Relaxed structures from a DFT study of the fcc Cu(111) / MnP-type PtSi(010) junction

They can include metastable forms and reference structures, such as a clean host or a free molecule. Learned potentials proposed many of the starting structures, and made any amorphous part.

One of the parted halves (56 Pt and 56 Si atoms), relaxed in r2SCAN with the first 48 atoms held:
112
Lattice="11.1272 0 0 -5.4186 11.9796 0 0 0 35" pbc="T T F"
Si 0.638 0.139 24.041
Si 6.201 0.139 24.041
Si 3.452 2.146 24.041
Si 9.015 2.146 24.041
Pt -0.336 3.797 24.041
Pt 5.227 3.797 24.041
Pt 2.451 4.474 24.041
Pt 8.015 4.474 24.041
Si 0.71 6.128 24.041
Si 6.274 6.128 24.041
Si -2.04 8.136 24.041
Si 3.524 8.136 24.041
Pt -0.264 9.787 24.041
Pt 5.3 9.787 24.041
Pt -3.04 10.463 24.041
Pt 2.524 10.463 24.041
Pt 2.477 0.807 25.848
Pt 8.041 0.807 25.848
Pt -0.299 1.483 25.848
Pt 5.265 1.483 25.848
Si 1.477 3.135 25.848
Si 7.04 3.135 25.848
Si -1.273 5.142 25.848
Si 4.291 5.142 25.848
Pt -3.014 6.797 25.848
Pt 2.549 6.797 25.848
Pt -0.226 7.473 25.848
Pt 5.337 7.473 25.848
Si -4.014 9.124 25.848
Si 1.549 9.124 25.848
Si -1.201 11.132 25.848
Si 4.363 11.132 25.848
Si 0.638 0.139 27.655
Si 6.201 0.139 27.655
Si 3.452 2.146 27.655
Si 9.015 2.146 27.655
Pt -0.336 3.797 27.655
Pt 5.227 3.797 27.655
Pt 2.451 4.474 27.655
Pt 8.015 4.474 27.655
Si 0.71 6.128 27.655
Si 6.274 6.128 27.655
Si -2.04 8.136 27.655
Si 3.524 8.136 27.655
Pt -0.264 9.787 27.655
Pt 5.3 9.787 27.655
Pt -3.04 10.463 27.655
Pt 2.524 10.463 27.655
Si 0.64 0.014 16.812
Si 6.204 0.014 16.812
Si 3.47 2.269 16.844
Si 9.033 2.269 16.844
Si 0.713 6.003 16.812
Si 6.276 6.003 16.812
Si -2.022 8.259 16.844
Si 3.542 8.259 16.844
Pt -0.252 3.817 17.04
Pt 5.312 3.817 17.04
Pt -0.18 9.808 17.04
Pt 5.384 9.807 17.041
Pt 2.532 4.46 17.061
Pt 8.095 4.461 17.061
Pt -2.96 10.45 17.061
Pt 2.603 10.45 17.061
Pt 2.471 0.862 18.644
Pt 8.035 0.863 18.643
Pt -0.304 1.426 18.623
Pt 5.26 1.427 18.623
Si 1.445 3.119 18.627
Si 7.009 3.119 18.627
Si -1.301 5.161 18.619
Si 4.263 5.161 18.619
Pt -3.02 6.852 18.643
Pt 2.544 6.852 18.644
Pt -0.231 7.416 18.622
Pt 5.332 7.416 18.622
Si -4.046 9.109 18.628
Si 1.517 9.108 18.627
Si -1.228 11.151 18.619
Si 4.335 11.151 18.619
Si 0.636 0.129 20.418
Si 6.2 0.129 20.418
Si 3.453 2.157 20.421
Si 9.017 2.157 20.421
Si 0.709 6.118 20.417
Si 6.272 6.118 20.417
Si -2.038 8.147 20.421
Si 3.526 8.147 20.421
Pt -0.331 3.799 20.453
Pt 5.233 3.799 20.453
Pt 2.458 4.472 20.472
Pt 8.022 4.472 20.471
Pt -0.258 9.789 20.453
Pt 5.305 9.789 20.453
Pt -3.033 10.462 20.472
Pt 2.531 10.462 20.472
Pt 2.461 0.821 22.235
Pt 8.025 0.821 22.235
Pt -0.315 1.47 22.231
Pt 5.249 1.47 22.231
Si 1.465 3.13 22.247
Si 7.029 3.13 22.248
Si -1.281 5.146 22.243
Si 4.282 5.146 22.244
Pt -3.029 6.811 22.236
Pt 2.534 6.811 22.236
Pt -0.242 7.46 22.231
Pt 5.322 7.46 22.231
Si -4.026 9.12 22.248
Si 1.538 9.12 22.248
Si -1.209 11.136 22.243
Si 4.354 11.136 22.244
